Relaxed crystal structures

Ga5P3Se2S (Pmm2), relaxed in r2SCAN:
{"group": "Pmm2", "cell": {"a": 3.85, "b": 11.437, "c": 5.493}, "sites": [["Ga", "1a", 0, 0, 0], ["Ga", "2g", 0, 0.3416, 0.0083], ["Ga", "2h", 0.5, 0.1653, 0.4971], ["P", "1c", 0.5, 0, 0.7511], ["P", "2g", 0, 0.1693, 0.2487], ["Se", "2h", 0.5, 0.3456, 0.7293], ["S", "1b", 0, 0.5, 0.2422]]}

Th2GaP (Cmcm), relaxed in r2SCAN:
{"group": "Cmcm", "cell": {"a": 4.278, "b": 23.413, "c": 4.13}, "sites": [["Th", "4c", 0, 0.0689, 0.25], ["Th", "4c", 0, 0.312, 0.25], ["Ga", "4c", 0, 0.464, 0.25], ["P", "4c", 0, 0.1903, 0.25]]}

Pa2GaAs (Cmcm), relaxed in r2SCAN:
{"group": "Cmcm", "cell": {"a": 4.19, "b": 22.529, "c": 4.013}, "sites": [["Pa", "4c", 0, 0.0666, 0.25], ["Pa", "4c", 0, 0.321, 0.25], ["Ga", "4c", 0, 0.4613, 0.25], ["As", "4c", 0, 0.1934, 0.25]]}

Th2OsGa (Fm-3m), relaxed in r2SCAN:
{"group": "Fm-3m", "cell": {"a": 7.238}, "sites": [["Th", "8c", 0.25, 0.25, 0.25], ["Ga", "4a", 0, 0, 0], ["Os", "4b", 0.5, 0.5, 0.5]]}

Th3Ga2P2 (R-3m), relaxed in r2SCAN:
{"group": "R-3m", "cell": {"a": 4.173, "c": 33.473}, "sites": [["Th", "3a", 0, 0, 0], ["Th", "6c", 0, 0, 0.434], ["Ga", "6c", 0, 0, 0.1611], ["P", "6c", 0, 0, 0.2831]]}

Th2PaGa2P2 (R-3m), relaxed in r2SCAN:
{"group": "R-3m", "cell": {"a": 4.126, "c": 32.907}, "sites": [["Pa", "3a", 0, 0, 0], ["Th", "6c", 0, 0, 0.4321], ["Ga", "6c", 0, 0, 0.1624], ["P", "6c", 0, 0, 0.2864]]}

PaP (Fm-3m), relaxed in r2SCAN:
{"group": "Fm-3m", "cell": {"a": 5.617}, "sites": [["Pa", "4a", 0, 0, 0], ["P", "4b", 0.5, 0.5, 0.5]]}

Th5IrGa3P3 (P3m1), relaxed in r2SCAN:
{"group": "P3m1", "cell": {"a": 4.223, "c": 18.538}, "sites": [["Th", "1a", 0, 0, 0.1197], ["Th", "1c", "2/3", "1/3", 0.3064], ["Th", "1c", "2/3", "1/3", 0.5207], ["Th", "1b", "1/3", "2/3", 0.7021], ["Th", "1a", 0, 0, 0.8846], ["Ga", "1b", "1/3", "2/3", 0.9911], ["Ga", "1c", "2/3", "1/3", 0.0127], ["Ga", "1b", "1/3", "2/3", 0.4147], ["Ir", "1a", 0, 0, 0.4101], ["P", "1b", "1/3", "2/3", 0.2102], ["P", "1a", 0, 0, 0.6161], ["P", "1c", "2/3", "1/3", 0.7939]]}

Th3Ga2S2 (R-3m), relaxed in r2SCAN:
{"group": "R-3m", "cell": {"a": 4.132, "c": 32.78}, "sites": [["Th", "3a", 0, 0, 0], ["Th", "6c", 0, 0, 0.433], ["Ga", "6c", 0, 0, 0.161], ["S", "6c", 0, 0, 0.2839]]}

Th3Os2Ga2 (Immm), relaxed in r2SCAN:
{"group": "Immm", "cell": {"a": 4.142, "b": 4.015, "c": 19.282}, "sites": [["Th", "2a", 0, 0, 0], ["Th", "4j", 0.5, 0, 0.3178], ["Ga", "4i", 0, 0, 0.4349], ["Os", "4j", 0.5, 0, 0.1487]]}

Th3Ir2Ga2 (Immm), relaxed in r2SCAN:
{"group": "Immm", "cell": {"a": 4.112, "b": 4.055, "c": 19.461}, "sites": [["Th", "2a", 0, 0, 0], ["Th", "4j", 0.5, 0, 0.3175], ["Ga", "4i", 0, 0, 0.4356], ["Ir", "4j", 0.5, 0, 0.153]]}

Th3Ir2Ga2 (Immm), relaxed in r2SCANh:
{"group": "Immm", "cell": {"a": 4.102, "b": 4.048, "c": 19.511}, "sites": [["Th", "2a", 0, 0, 0], ["Th", "4j", 0.5, 0, 0.3175], ["Ga", "4i", 0, 0, 0.4357], ["Ir", "4j", 0.5, 0, 0.1527]]}

LaTh2Os2Ga2 (Immm), relaxed in r2SCAN:
{"group": "Immm", "cell": {"a": 4.252, "b": 3.973, "c": 19.302}, "sites": [["La", "2a", 0, 0, 0], ["Th", "4j", 0.5, 0, 0.3166], ["Ga", "4i", 0, 0, 0.4326], ["Os", "4j", 0.5, 0, 0.152]]}

Th3OsIrGa2 (Imm2), relaxed in r2SCAN:
{"group": "Imm2", "cell": {"a": 4.129, "b": 4.041, "c": 19.342}, "sites": [["Th", "2a", 0, 0, 0], ["Th", "2b", 0, 0.5, 0.1793], ["Th", "2b", 0, 0.5, 0.8142], ["Ga", "2a", 0, 0, 0.4331], ["Ga", "2a", 0, 0, 0.5628], ["Os", "2b", 0, 0.5, 0.6472], ["Ir", "2b", 0, 0.5, 0.3466]]}

Th3Ga2S2 (Immm), relaxed in r2SCAN:
{"group": "Immm", "cell": {"a": 3.69, "b": 4.315, "c": 22.353}, "sites": [["Th", "2a", 0, 0, 0], ["Th", "4j", 0.5, 0, 0.3306], ["Ga", "4i", 0, 0, 0.4403], ["S", "4j", 0.5, 0, 0.1992]]}

Th3Ga2S2 (R-3m), relaxed in r2SCAN:
{"group": "R-3m", "cell": {"a": 4.14, "c": 65.092}, "sites": [["Th", "3a", 0, 0, 0], ["Th", "3b", 0, 0, 0.5], ["Th", "6c", 0, 0, 0.2844], ["Th", "6c", 0, 0, 0.4329], ["Ga", "6c", 0, 0, 0.1347], ["Ga", "6c", 0, 0, 0.2024], ["S", "6c", 0, 0, 0.3578], ["S", "6c", 0, 0, 0.0739]]}
